Relaxed structures from a DFT study of the coincidence interface of NiAl(110) with Si-terminated 3C-SiC(111)

They can include metastable forms and reference structures, such as a clean host or a free molecule. Learned potentials proposed many of the starting structures, and made any amorphous part.

A periodic cell (Al60C56Ni60Si56), relaxed in r2SCAN with the first 48 atoms held:
232
Lattice="0 8.0993 0 -14.3177 0 0 -0.8607 0.5559 22.5271" pbc="T T T"
Ni -14.003 0.269 0.84
Al -9.86 2.349 0.826
Ni -8.432 4.41 0.847
Ni -2.853 0.461 0.852
Al -12.744 2.295 0.884
Al -1.381 2.448 0.888
Al -7.087 2.459 0.944
Al -4.306 2.506 0.909
Al -12.586 6.318 0.888
Al -1.231 6.421 0.901
Ni -11.021 0.296 1.033
Ni -11.247 4.211 1.028
Ni -14.123 4.299 1.015
Ni -2.781 4.528 1.015
Ni -5.642 4.622 1.02
Al -9.763 6.339 0.98
Al -7.002 6.497 0.973
Al -4.161 6.571 0.96
Ni -8.422 0.362 1.143
Ni -5.817 0.423 1.067
Si -2.995 0.574 20.949
Si -0.983 2.911 20.909
Si -4.018 3.498 20.907
Si -1.979 5.768 20.931
Si -5.033 6.35 20.94
Si -8.126 6.945 20.931
Si -14.27 8.115 20.937
Si -6.058 1.154 21.014
Si -12.247 2.319 20.96
Si -7.07 4.09 20.966
Si -10.184 4.644 20.966
Si -13.252 5.197 20.953
Si -11.228 7.547 20.965
Si -9.154 1.729 21.051
C -2.677 2.325 21.544
C -5.705 2.917 21.501
C -14.94 4.632 21.531
C -3.672 5.217 21.526
C -12.919 6.954 21.48
C -1.639 7.537 21.534
C -13.958 1.771 21.6
C -8.787 3.513 21.621
C -11.867 4.051 21.595
C -6.751 5.821 21.582
C -9.829 6.373 21.608
C -4.682 8.103 21.629
C -7.776 0.565 21.697
C -10.887 1.192 21.653
Al -1.281 0.372 2.81
Ni -14.105 6.416 2.834
Al -12.692 0.324 2.877
Al -4.181 0.417 2.912
Ni -11.271 2.323 2.941
Ni -14.183 2.364 2.895
Ni -8.467 2.379 2.943
Ni -5.646 2.446 2.909
Ni -2.78 2.421 2.854
Al -12.702 4.37 2.946
Al -1.285 4.417 2.927
Ni -11.241 6.39 2.901
Ni -2.698 6.464 2.905
Al -9.837 4.38 2.957
Al -7.045 4.437 2.964
Al -4.18 4.457 2.96
Ni -8.42 6.451 3
Ni -5.599 6.499 2.995
Al -9.844 0.341 3.061
Al -7.037 0.395 3.077
Ni -2.706 0.346 4.873
Ni -14.169 0.382 4.858
Al -12.741 2.378 4.942
Al -1.313 2.381 4.917
Ni -14.16 4.399 4.941
Al -12.726 6.435 4.946
Al -1.247 6.446 4.912
Ni -5.568 0.347 4.994
Ni -11.318 0.379 4.985
Al -9.862 2.39 5.007
Al -7.007 2.4 5.014
Al -4.156 2.392 4.962
Ni -11.299 4.392 4.964
Ni -8.444 4.414 4.987
Ni -5.589 4.434 4.969
Ni -2.714 4.429 4.955
Al -9.885 6.424 5.014
Al -7.02 6.434 5.029
Al -4.134 6.447 4.961
Ni -8.444 0.36 5.078
Al -1.274 0.36 6.912
Al -1.275 4.408 6.938
Al -12.773 0.362 6.964
Al -9.899 0.364 7.027
Al -6.977 0.36 7.035
Al -4.11 0.358 6.958
Ni -14.193 2.399 6.952
Ni -11.327 2.388 7
Ni -2.715 2.399 7.02
Al -12.738 4.421 6.98
Al -9.879 4.414 7.024
Al -7.01 4.395 7.028
Al -4.154 4.394 6.971
Ni -14.167 6.422 6.989
Ni -11.332 6.449 7.042
Ni -5.561 6.427 7.006
Ni -2.684 6.415 6.961
Ni -8.432 2.363 7.06
Ni -5.553 2.366 7.059
Ni -8.454 6.45 7.054
Ni -2.672 0.274 8.932
Ni -2.691 4.432 8.928
Ni -5.495 0.309 9.008
Ni -14.211 0.414 8.973
Ni -11.352 0.414 8.996
Ni -8.425 0.363 9.007
Al -12.801 2.408 8.988
Al -1.336 2.376 9.037
Ni -14.215 4.393 8.969
Ni -11.355 4.415 9.043
Ni -5.537 4.384 9.042
Al -6.982 6.417 9.037
Al -4.093 6.402 8.99
Al -1.23 6.432 9.03
Al -4.097 2.347 9.109
Al -9.9 2.4 9.054
Al -6.969 2.368 9.11
Ni -8.448 4.4 9.077
Al -9.906 6.449 9.073
Al -12.773 6.464 9.069
Al -6.962 0.326 11.021
Al -4.067 0.297 11.003
Al -12.783 0.402 10.982
Al -9.89 0.378 11.018
Al -1.299 0.357 10.994
Ni -14.29 2.448 11.039
Ni -11.489 2.408 11.008
Al -9.909 4.447 11.027
Al -7.001 4.428 11.027
Al -4.095 4.368 10.989
Al -1.32 4.383 10.988
Al -12.793 4.458 10.988
Ni -2.612 6.34 11.03
Ni -5.446 6.4 10.991
Ni -8.39 6.524 11.031
Ni -8.532 2.308 11.077
Ni -11.329 6.588 11.137
Ni -5.511 2.264 11.223
Ni -14.136 6.504 11.279
Ni -2.74 2.299 11.811
Si -12.198 2.291 13.289
Si -0.937 2.857 13.343
Si -2.062 5.786 13.308
Si -5.128 6.337 13.3
Si -8.167 6.887 13.345
Si -3.025 0.54 13.449
Si -6.084 1.159 13.397
Si -9.137 1.733 13.35
Si -13.296 5.235 13.397
Si -11.203 7.438 13.383
Si -14.265 7.999 13.389
Si -4.098 3.432 13.453
Si -7.151 4.023 13.463
Si -10.204 4.623 13.46
C -7.791 0.55 14.009
C -10.849 1.122 13.985
C -13.909 1.685 13.971
C -2.676 2.3 14.017
C -11.923 4.035 14.018
C -0.678 4.616 13.988
C -3.745 5.194 13.997
C -1.665 7.493 14.035
C -4.736 8.072 14.012
C -5.778 2.875 14.088
C -8.842 3.45 14.083
C -6.792 5.775 14.052
C -9.84 6.347 14.092
C -12.895 6.923 14.093
Si -7.798 0.561 15.915
Si -10.86 1.139 15.9
Si -13.927 1.711 15.889
Si -2.685 2.302 15.924
Si -11.903 4.033 15.919
Si -0.657 4.613 15.893
Si -3.726 5.195 15.901
Si -6.783 5.777 15.929
Si -1.663 7.498 15.923
Si -4.736 8.078 15.914
Si -5.768 2.876 15.969
Si -8.831 3.453 15.961
Si -9.84 6.353 15.955
Si -12.903 6.924 15.955
C -12.56 0.575 16.542
C -1.318 1.149 16.517
C -4.387 1.721 16.542
C -13.605 3.457 16.518
C -2.351 4.047 16.515
C -14.614 6.35 16.538
C -3.367 6.932 16.53
C -6.431 7.518 16.548
C -7.464 2.296 16.582
C -10.535 2.877 16.561
C -5.415 4.627 16.551
C -8.476 5.2 16.572
C -11.54 5.77 16.567
C -9.495 8.103 16.559
Si -12.569 0.58 18.434
Si -1.322 1.155 18.413
Si -4.387 1.728 18.441
Si -13.598 3.47 18.416
Si -2.343 4.055 18.406
Si -5.406 4.63 18.435
Si -14.609 6.357 18.431
Si -3.359 6.94 18.425
Si -6.424 7.525 18.439
Si -7.454 2.305 18.48
Si -10.525 2.885 18.463
Si -8.471 5.199 18.451
Si -11.543 5.775 18.451
Si -9.498 8.11 18.451
C -3.02 0.582 19.049
C -0.981 2.898 19.022
C -4.033 3.478 19.02
C -13.241 5.199 19.046
C -1.991 5.793 19.031
C -14.273 8.117 19.038
C -6.087 1.149 19.095
C -9.156 1.738 19.13
C -12.234 2.319 19.07
C -7.105 4.059 19.071
C -10.169 4.628 19.078
C -5.059 6.378 19.051
C -8.129 6.955 19.061
C -11.191 7.531 19.071

A slab (Al60C56Ni60Si56), relaxed in r2SCAN with the first 48 atoms held:
232
Lattice="0 8.0993 0 -14.3177 0 0 0 0 34.0459" pbc="T T F"
Si -14.27 0.016 14.148
Si -0.983 2.911 14.12
Si -4.018 3.498 14.118
Si -1.979 5.768 14.142
Si -8.126 6.945 14.142
Si -2.995 0.574 14.16
Si -6.058 1.154 14.225
Si -12.247 2.319 14.171
Si -7.07 4.09 14.178
Si -10.184 4.644 14.177
Si -13.252 5.197 14.164
Si -5.033 6.35 14.151
Si -11.228 7.547 14.176
Si -9.154 1.729 14.262
C -5.705 2.917 14.712
C -0.622 4.632 14.742
C -3.672 5.217 14.737
C -12.919 6.954 14.691
C -1.639 7.537 14.745
C -4.682 0.003 14.84
C -13.958 1.771 14.811
C -2.677 2.325 14.755
C -8.787 3.513 14.832
C -11.867 4.051 14.806
C -6.751 5.821 14.793
C -9.829 6.373 14.819
C -7.776 0.565 14.908
C -10.887 1.192 14.864
Ni -0.546 0.825 16.578
Ni -3.714 1.017 16.59
Al -13.605 2.851 16.622
Al -10.721 2.905 16.564
Al -2.242 3.004 16.626
Al -5.167 3.062 16.647
Ni -9.293 4.966 16.585
Al -13.447 6.874 16.626
Al -2.092 6.977 16.639
Al -7.947 3.015 16.682
Al -10.624 6.895 16.718
Al -7.863 7.053 16.711
Al -5.022 7.127 16.698
Ni -11.882 0.852 16.771
Ni -6.678 0.979 16.805
Ni -12.108 4.767 16.766
Ni -0.666 4.855 16.753
Ni -3.642 5.084 16.753
Ni -6.502 5.178 16.758
Ni -9.283 0.918 16.881
Si -6.134 1.179 6.324
Si -1.011 2.903 6.321
Si -2 5.709 6.326
Si -11.191 7.441 6.333
Si -7.161 3.98 6.43
Si -10.173 4.635 6.444
Si -3.047 0.545 6.889
Si -12.24 2.279 6.928
Si -4.102 3.43 6.938
Si -13.294 5.163 6.941
Si -5.1 6.334 6.897
Si -14.288 8.062 6.888
Si -9.187 1.718 6.97
Si -8.179 6.918 6.96
C -7.804 0.569 7.202
C -10.881 1.104 7.191
C -13.954 1.723 7.159
C -2.701 2.302 7.165
C -5.788 2.872 7.215
C -8.847 3.453 7.217
C -11.887 4.039 7.184
C -0.662 4.597 7.196
C -3.718 5.185 7.164
C -6.806 5.752 7.178
C -9.854 6.342 7.238
C -12.907 6.912 7.18
C -1.677 7.479 7.157
C -4.761 8.091 7.161
Si -13.942 1.726 9.123
Si -2.698 2.296 9.122
Si -5.769 2.876 9.121
Si -8.831 3.452 9.134
Si -0.646 4.611 9.096
Si -3.717 5.195 9.123
Si -6.785 5.759 9.149
Si -9.846 6.35 9.134
Si -12.914 6.923 9.136
Si -1.664 7.494 9.118
Si -4.741 8.092 9.124
Si -7.8 0.572 9.165
Si -10.871 1.133 9.158
Si -11.888 4.027 9.155
C -12.571 0.564 9.743
C -1.326 1.15 9.717
C -4.402 1.724 9.743
C -13.599 3.46 9.738
C -2.344 4.043 9.706
C -5.418 4.621 9.742
C -11.54 5.777 9.745
C -0.299 6.352 9.735
C -3.366 6.935 9.724
C -6.436 7.514 9.744
C -7.459 2.308 9.767
C -10.526 2.881 9.774
C -8.482 5.193 9.753
C -9.503 8.094 9.773
Si -1.327 1.157 11.627
Si -4.395 1.729 11.649
Si -13.596 3.469 11.637
Si -2.338 4.054 11.617
Si -5.408 4.627 11.643
Si -0.293 6.361 11.639
Si -3.356 6.94 11.637
Si -9.502 0.006 11.672
Si -12.573 0.573 11.653
Si -7.449 2.309 11.687
Si -10.521 2.887 11.683
Si -8.473 5.194 11.657
Si -11.542 5.78 11.66
Si -6.424 7.524 11.655
C -14.278 0.018 12.241
C -3.023 0.584 12.248
C -0.98 2.897 12.225
C -4.032 3.479 12.215
C -13.238 5.203 12.242
C -1.991 5.792 12.229
C -5.059 6.376 12.248
C -6.09 1.149 12.295
C -9.153 1.737 12.327
C -12.232 2.315 12.273
C -7.106 4.059 12.269
C -10.17 4.632 12.276
C -8.13 6.95 12.259
C -11.194 7.529 12.275
Al -13.555 0.882 18.619
Al -2.141 0.927 18.551
Ni -0.725 2.916 18.631
Ni -6.505 3.005 18.639
Ni -3.637 2.977 18.59
Ni -12.104 6.945 18.633
Ni -3.558 7.025 18.646
Ni -0.651 6.975 18.569
Al -5.041 0.973 18.654
Ni -12.136 2.876 18.671
Ni -9.332 2.937 18.671
Al -13.569 4.924 18.687
Al -10.701 4.937 18.692
Al -7.903 4.996 18.701
Al -5.036 5.018 18.7
Al -2.143 4.975 18.668
Ni -9.276 7.007 18.733
Ni -6.454 7.058 18.732
Al -10.705 0.899 18.798
Al -7.895 0.951 18.818
Ni -3.56 0.916 20.62
Ni -0.716 0.934 20.607
Ni -12.184 0.933 20.724
Ni -6.421 0.909 20.742
Al -13.605 2.939 20.686
Al -10.737 2.949 20.733
Al -5.011 2.95 20.686
Al -2.153 2.941 20.661
Al -7.874 2.958 20.731
Ni -12.169 4.965 20.697
Ni -9.307 4.977 20.709
Ni -6.437 4.981 20.706
Ni -3.565 4.971 20.698
Ni -0.712 4.97 20.692
Al -13.594 6.996 20.676
Al -10.743 6.987 20.739
Al -4.987 7.005 20.712
Al -2.122 7.005 20.663
Ni -9.306 0.92 20.816
Al -7.868 6.995 20.763
Al -13.625 0.922 22.708
Al -4.975 0.923 22.717
Al -2.139 0.922 22.679
Ni -6.419 2.939 22.746
Ni -3.56 2.954 22.726
Ni -0.718 2.953 22.735
Al -13.602 4.975 22.718
Al -10.742 4.973 22.733
Al -7.868 4.969 22.736
Al -4.998 4.968 22.723
Al -2.138 4.972 22.714
Ni -3.558 6.988 22.742
Ni -0.718 6.99 22.724
Al -10.76 0.924 22.763
Al -7.849 0.922 22.768
Ni -12.187 2.949 22.757
Ni -9.305 2.936 22.764
Ni -12.189 7.007 22.751
Ni -9.308 7.008 22.78
Ni -6.416 6.993 22.773
Ni -12.193 0.923 24.747
Ni -6.412 0.92 24.749
Ni -3.555 0.922 24.721
Ni -0.724 0.923 24.719
Ni -12.18 4.965 24.736
Ni -9.305 4.972 24.734
Ni -6.425 4.978 24.736
Ni -3.563 4.975 24.737
Ni -0.716 4.965 24.737
Ni -9.305 0.92 24.757
Al -13.611 2.945 24.763
Al -10.742 2.947 24.771
Al -7.86 2.948 24.767
Al -4.992 2.948 24.756
Al -2.143 2.946 24.752
Al -13.611 6.994 24.758
Al -10.749 6.994 24.774
Al -7.864 6.996 24.78
Al -4.988 6.998 24.77
Al -2.136 6.997 24.755
Ni -12.178 2.943 26.678
Ni -9.3 2.944 26.674
Ni -6.423 2.949 26.673
Ni -0.72 2.947 26.676
Ni -3.567 2.95 26.672
Ni -12.183 6.995 26.679
Ni -9.308 6.999 26.68
Ni -6.423 7 26.683
Ni -3.559 6.996 26.68
Ni -0.716 6.993 26.676
Al -13.613 0.921 26.859
Al -10.744 0.922 26.857
Al -7.861 0.923 26.855
Al -4.989 0.923 26.858
Al -2.141 0.922 26.858
Al -13.602 4.969 26.859
Al -10.737 4.97 26.855
Al -7.868 4.972 26.854
Al -5 4.973 26.857
Al -2.141 4.971 26.858

A slab (Al60C56Ni60Si56, net moment 1.9 μB), relaxed in r2SCAN with the first 48 atoms held:
232
Lattice="0 8.0993 0 -14.3177 0 0 0 0 34.0459" pbc="T T F"
Si -14.27 0.016 14.148
Si -0.983 2.911 14.12
Si -4.018 3.498 14.118
Si -1.979 5.768 14.142
Si -8.126 6.945 14.142
Si -2.995 0.574 14.16
Si -6.058 1.154 14.225
Si -12.247 2.319 14.171
Si -7.07 4.09 14.178
Si -10.184 4.644 14.177
Si -13.252 5.197 14.164
Si -5.033 6.35 14.151
Si -11.228 7.547 14.176
Si -9.154 1.729 14.262
C -5.705 2.917 14.712
C -0.622 4.632 14.742
C -3.672 5.217 14.737
C -12.919 6.954 14.691
C -1.639 7.537 14.745
C -4.682 0.003 14.84
C -13.958 1.771 14.811
C -2.677 2.325 14.755
C -8.787 3.513 14.832
C -11.867 4.051 14.806
C -6.751 5.821 14.793
C -9.829 6.373 14.819
C -7.776 0.565 14.908
C -10.887 1.192 14.864
Ni -0.546 0.825 16.578
Ni -3.714 1.017 16.59
Al -13.605 2.851 16.622
Al -10.721 2.905 16.564
Al -2.242 3.004 16.626
Al -5.167 3.062 16.647
Ni -9.293 4.966 16.585
Al -13.447 6.874 16.626
Al -2.092 6.977 16.639
Al -7.947 3.015 16.682
Al -10.624 6.895 16.718
Al -7.863 7.053 16.711
Al -5.022 7.127 16.698
Ni -11.882 0.852 16.771
Ni -6.678 0.979 16.805
Ni -12.108 4.767 16.766
Ni -0.666 4.855 16.753
Ni -3.642 5.084 16.753
Ni -6.502 5.178 16.758
Ni -9.283 0.918 16.881
Si -3.042 0.544 6.622
Si -6.115 1.131 6.635
Si -9.178 1.706 6.647
Si -12.237 2.282 6.638
Si -0.995 2.859 6.624
Si -4.072 3.437 6.628
Si -7.139 4.016 6.643
Si -10.19 4.599 6.649
Si -13.257 5.172 6.632
Si -2.016 5.748 6.62
Si -5.091 6.333 6.625
Si -8.152 6.918 6.64
Si -11.214 7.49 6.64
Si -14.285 8.065 6.626
C -7.809 0.56 7.246
C -10.874 1.133 7.247
C -13.942 1.711 7.224
C -2.698 2.289 7.218
C -5.768 2.871 7.241
C -11.889 4.025 7.241
C -0.643 4.603 7.218
C -3.719 5.184 7.216
C -6.787 5.763 7.232
C -9.846 6.344 7.245
C -12.915 6.918 7.231
C -1.67 7.493 7.216
C -4.743 8.077 7.221
C -8.831 3.446 7.256
Si -7.803 0.567 9.148
Si -10.87 1.142 9.148
Si -13.94 1.717 9.128
Si -2.696 2.296 9.122
Si -5.764 2.876 9.144
Si -11.888 4.032 9.146
Si -0.64 4.612 9.121
Si -3.714 5.192 9.12
Si -6.782 5.771 9.136
Si -9.845 6.352 9.147
Si -12.913 6.925 9.134
Si -1.667 7.501 9.121
Si -4.738 8.083 9.127
Si -8.825 3.453 9.158
C -1.327 1.146 9.732
C -4.396 1.723 9.748
C -13.592 3.458 9.742
C -2.343 4.042 9.724
C -5.414 4.623 9.746
C -0.295 6.355 9.74
C -3.368 6.934 9.736
C -12.57 0.569 9.754
C -7.46 2.304 9.781
C -10.523 2.88 9.78
C -8.479 5.201 9.763
C -11.542 5.778 9.759
C -6.436 7.513 9.753
C -9.501 8.096 9.77
Si -1.328 1.154 11.627
Si -4.392 1.73 11.649
Si -13.593 3.47 11.636
Si -2.34 4.053 11.617
Si -5.406 4.628 11.641
Si -0.291 6.361 11.64
Si -3.358 6.941 11.635
Si -9.5 0.006 11.667
Si -12.574 0.575 11.65
Si -7.452 2.308 11.688
Si -10.519 2.886 11.681
Si -8.473 5.2 11.656
Si -11.544 5.78 11.658
Si -6.425 7.523 11.65
C -14.276 0.018 12.25
C -0.979 2.897 12.232
C -4.033 3.478 12.226
C -1.99 5.793 12.236
C -3.024 0.584 12.258
C -6.09 1.149 12.301
C -9.154 1.736 12.336
C -12.231 2.316 12.279
C -7.106 4.06 12.274
C -10.17 4.632 12.282
C -13.239 5.202 12.253
C -5.06 6.376 12.256
C -8.13 6.952 12.268
C -11.193 7.53 12.28
Al -13.554 0.881 18.618
Al -2.14 0.927 18.552
Ni -0.725 2.915 18.633
Ni -6.505 3.005 18.641
Ni -3.637 2.977 18.592
Ni -12.105 6.944 18.635
Ni -3.559 7.025 18.648
Ni -0.651 6.975 18.57
Al -5.041 0.973 18.654
Ni -12.137 2.877 18.675
Ni -9.332 2.938 18.672
Al -13.569 4.924 18.687
Al -10.701 4.937 18.692
Al -7.902 4.996 18.701
Al -5.036 5.018 18.7
Al -2.143 4.975 18.668
Ni -9.276 7.006 18.735
Ni -6.454 7.057 18.735
Al -10.705 0.898 18.798
Al -7.895 0.951 18.817
Ni -3.56 0.916 20.62
Ni -0.716 0.933 20.608
Ni -12.183 0.932 20.725
Ni -6.422 0.91 20.743
Al -13.605 2.939 20.688
Al -10.737 2.948 20.734
Al -5.011 2.95 20.687
Al -2.153 2.941 20.662
Al -7.874 2.958 20.732
Ni -12.169 4.965 20.697
Ni -9.307 4.976 20.709
Ni -6.438 4.981 20.707
Ni -3.565 4.97 20.699
Ni -0.712 4.97 20.693
Al -13.594 6.995 20.676
Al -10.742 6.987 20.74
Al -4.987 7.005 20.714
Al -2.123 7.004 20.664
Ni -9.306 0.919 20.817
Al -7.868 6.995 20.765
Al -13.625 0.922 22.709
Al -4.975 0.922 22.718
Al -2.139 0.921 22.679
Ni -6.419 2.938 22.746
Ni -3.56 2.953 22.727
Ni -0.718 2.953 22.736
Al -13.602 4.975 22.719
Al -10.742 4.973 22.733
Al -7.868 4.968 22.737
Al -4.998 4.967 22.724
Al -2.138 4.971 22.715
Ni -3.558 6.988 22.743
Ni -0.718 6.99 22.725
Al -10.759 0.923 22.764
Al -7.85 0.922 22.769
Ni -12.187 2.948 22.758
Ni -9.305 2.935 22.765
Ni -12.189 7.006 22.751
Ni -9.308 7.007 22.782
Ni -6.416 6.993 22.775
Ni -12.193 0.922 24.748
Ni -3.555 0.921 24.722
Ni -0.724 0.922 24.72
Ni -12.18 4.965 24.737
Ni -9.305 4.972 24.735
Ni -6.425 4.978 24.737
Ni -3.563 4.974 24.738
Ni -0.716 4.965 24.738
Ni -9.305 0.919 24.758
Ni -6.412 0.919 24.75
Al -13.611 2.944 24.764
Al -10.742 2.947 24.772
Al -7.86 2.947 24.768
Al -4.992 2.947 24.757
Al -2.143 2.945 24.753
Al -13.611 6.994 24.759
Al -10.749 6.994 24.775
Al -7.864 6.995 24.781
Al -4.987 6.997 24.771
Al -2.136 6.996 24.755
Ni -12.178 2.942 26.679
Ni -9.3 2.943 26.674
Ni -6.423 2.948 26.674
Ni -3.567 2.949 26.673
Ni -0.72 2.946 26.677
Ni -12.183 6.994 26.679
Ni -9.308 6.998 26.681
Ni -6.423 6.999 26.684
Ni -3.559 6.995 26.68
Ni -0.716 6.992 26.677
Al -13.613 0.92 26.86
Al -10.744 0.921 26.858
Al -7.861 0.922 26.856
Al -4.989 0.923 26.859
Al -2.141 0.922 26.858
Al -13.602 4.968 26.86
Al -10.737 4.969 26.856
Al -7.868 4.971 26.854
Al -5 4.972 26.858
Al -2.141 4.97 26.859

A slab (Al60C56Ni60Si56), relaxed in r2SCAN with the first 48 atoms held:
232
Lattice="0 8.0993 0 -14.3177 0 0 0 0 33.6543" pbc="T T F"
Si -0.983 2.911 16.426
Si -4.018 3.498 16.424
Si -1.979 5.768 16.449
Si -8.126 6.945 16.448
Si -14.27 0.016 16.455
Si -2.995 0.574 16.467
Si -6.058 1.154 16.531
Si -12.247 2.319 16.477
Si -7.07 4.09 16.484
Si -10.184 4.644 16.483
Si -13.252 5.197 16.471
Si -5.033 6.35 16.458
Si -11.228 7.547 16.483
Si -9.154 1.729 16.569
C -5.705 2.917 17.019
C -0.622 4.632 17.049
C -3.672 5.217 17.044
C -12.919 6.954 16.998
C -4.682 0.003 17.147
C -13.958 1.771 17.118
C -2.677 2.325 17.061
C -8.787 3.513 17.139
C -11.867 4.051 17.113
C -6.751 5.821 17.1
C -9.829 6.373 17.126
C -1.639 7.537 17.052
C -7.776 0.565 17.215
C -10.887 1.192 17.171
Ni -0.546 0.825 18.885
Ni -3.714 1.017 18.897
Al -13.605 2.851 18.929
Al -10.721 2.905 18.871
Al -2.242 3.004 18.932
Ni -9.293 4.966 18.892
Al -13.447 6.874 18.933
Al -2.092 6.977 18.946
Al -7.947 3.015 18.989
Al -5.167 3.062 18.953
Al -10.624 6.895 19.024
Al -7.863 7.053 19.018
Al -5.022 7.127 19.005
Ni -11.882 0.852 19.078
Ni -6.678 0.979 19.111
Ni -12.108 4.767 19.073
Ni -0.666 4.855 19.06
Ni -3.642 5.084 19.06
Ni -6.502 5.178 19.065
Ni -9.283 0.918 19.187
Al -3.926 0.318 6.444
Al -12.61 0.424 6.393
Al -9.729 0.54 6.416
Al -12.603 4.609 6.414
Al -9.813 4.627 6.357
Al -6.977 4.64 6.357
Al -1.105 0.368 6.45
Al -6.814 0.572 6.492
Ni -5.441 6.57 6.541
Al -1.105 4.415 6.601
Al -4.139 4.522 6.556
Ni -2.482 6.321 6.645
Ni -8.273 6.694 6.57
Ni -11.321 2.531 6.689
Ni -11.102 6.71 6.739
Ni -8.522 2.532 6.821
Ni -13.97 2.482 6.902
Ni -13.998 6.529 6.897
Ni -2.601 2.236 7.376
Ni -5.845 2.762 7.446
Si -12.211 2.326 8.821
Si -2.054 5.794 8.838
Si -5.118 6.339 8.786
Si -8.177 6.885 8.835
Si -9.149 1.733 8.889
Si -0.908 2.872 8.907
Si -10.221 4.623 8.9
Si -13.307 5.27 8.903
Si -11.213 7.464 8.9
Si -14.258 7.993 8.899
Si -3.015 0.534 8.958
Si -6.111 1.08 8.998
Si -4.073 3.429 8.972
Si -7.172 3.986 8.966
C -7.818 0.525 9.548
C -10.859 1.136 9.503
C -13.901 1.682 9.501
C -2.664 2.302 9.52
C -11.931 4.063 9.524
C -0.678 4.633 9.522
C -3.746 5.191 9.501
C -6.794 5.747 9.513
C -4.723 8.053 9.543
C -5.772 2.842 9.578
C -8.856 3.457 9.591
C -9.842 6.344 9.58
C -12.886 6.94 9.633
C -1.663 7.496 9.566
Si -7.81 0.548 11.446
Si -10.866 1.146 11.423
Si -13.92 1.716 11.42
Si -2.678 2.303 11.438
Si -11.902 4.05 11.428
Si -0.655 4.624 11.423
Si -3.726 5.192 11.414
Si -6.786 5.763 11.421
Si -1.661 7.499 11.446
Si -4.728 8.067 11.439
Si -5.767 2.866 11.476
Si -8.837 3.458 11.473
Si -9.843 6.352 11.456
Si -12.899 6.933 11.482
C -1.316 1.152 12.034
C -4.384 1.719 12.046
C -13.602 3.464 12.033
C -2.352 4.047 12.029
C -5.418 4.617 12.049
C -9.505 0 12.077
C -12.559 0.583 12.072
C -7.465 2.294 12.083
C -10.537 2.885 12.073
C -8.475 5.202 12.077
C -11.537 5.777 12.085
C -0.293 6.356 12.064
C -3.365 6.925 12.052
C -6.432 7.504 12.054
Si -1.322 1.157 13.933
Si -13.595 3.474 13.935
Si -2.343 4.055 13.925
Si -5.408 4.627 13.948
Si -3.358 6.936 13.946
Si -9.502 0.009 13.971
Si -12.568 0.583 13.96
Si -4.387 1.727 13.956
Si -7.454 2.304 13.993
Si -10.525 2.889 13.98
Si -8.471 5.201 13.963
Si -11.54 5.778 13.97
Si -0.29 6.36 13.954
Si -6.425 7.518 13.952
C -0.98 2.9 14.536
C -4.034 3.477 14.532
C -1.99 5.792 14.548
C -14.273 0.02 14.557
C -3.02 0.582 14.561
C -6.087 1.146 14.602
C -9.156 1.738 14.64
C -12.233 2.322 14.587
C -7.105 4.057 14.581
C -10.167 4.63 14.592
C -13.238 5.202 14.562
C -5.06 6.374 14.563
C -8.13 6.954 14.574
C -11.192 7.532 14.59
Al -13.552 0.881 20.928
Al -2.14 0.928 20.861
Ni -0.725 2.913 20.942
Ni -6.507 3.009 20.944
Ni -3.638 2.976 20.896
Ni -12.103 6.942 20.938
Ni -0.649 6.977 20.872
Al -5.044 0.974 20.963
Ni -12.136 2.876 20.984
Ni -9.332 2.941 20.977
Al -13.57 4.926 20.995
Al -10.701 4.938 21.001
Al -7.903 4.996 21.01
Al -5.036 5.018 21.008
Al -2.143 4.975 20.975
Ni -9.276 7.006 21.044
Ni -3.559 7.028 20.954
Ni -6.456 7.06 21.046
Al -10.704 0.899 21.107
Al -7.896 0.953 21.127
Ni -3.565 0.917 22.94
Ni -0.711 0.934 22.929
Al -13.603 2.94 22.99
Al -2.154 2.942 22.959
Al -10.734 2.95 23.039
Al -7.875 2.959 23.033
Al -5.014 2.951 22.984
Ni -12.171 4.964 23.019
Ni -9.307 4.979 23.032
Ni -6.436 4.984 23.03
Ni -3.565 4.974 23.021
Ni -0.712 4.967 23.014
Al -13.592 6.996 22.972
Al -10.743 6.988 23.043
Al -4.988 7.005 23.017
Al -2.121 7.005 22.958
Ni -12.176 0.937 23.051
Ni -9.306 0.919 23.141
Ni -6.428 0.907 23.068
Al -7.87 6.996 23.073
Al -13.624 0.925 25.026
Al -4.976 0.922 25.035
Al -2.138 0.923 24.987
Ni -12.189 2.949 25.034
Ni -9.303 2.937 25.044
Ni -6.416 2.939 25.017
Ni -3.559 2.952 24.99
Ni -0.722 2.955 25.004
Al -13.603 4.976 25.035
Al -4.996 4.968 25.043
Al -2.137 4.972 25.03
Ni -12.194 7.008 25.021
Ni -3.551 6.988 25.009
Ni -0.717 6.994 24.985
Al -10.757 0.926 25.093
Al -7.852 0.922 25.099
Al -10.742 4.974 25.054
Al -7.868 4.969 25.059
Ni -9.313 7.008 25.063
Ni -6.412 6.994 25.053
Ni -3.545 0.923 26.937
Ni -0.731 0.923 26.935
Ni -12.208 0.925 26.975
Ni -9.307 0.922 26.993
Ni -6.396 0.92 26.978
Ni -12.184 4.969 26.961
Ni -9.308 4.973 26.965
Ni -6.421 4.976 26.963
Ni -3.56 4.974 26.956
Ni -0.716 4.968 26.954
Al -13.618 2.948 27.135
Al -10.744 2.949 27.148
Al -7.855 2.949 27.148
Al -4.986 2.948 27.133
Al -2.144 2.948 27.125
Al -13.618 6.996 27.136
Al -4.978 6.996 27.14
Al -2.133 6.996 27.127
Al -10.756 6.996 27.153
Al -7.862 6.995 27.152
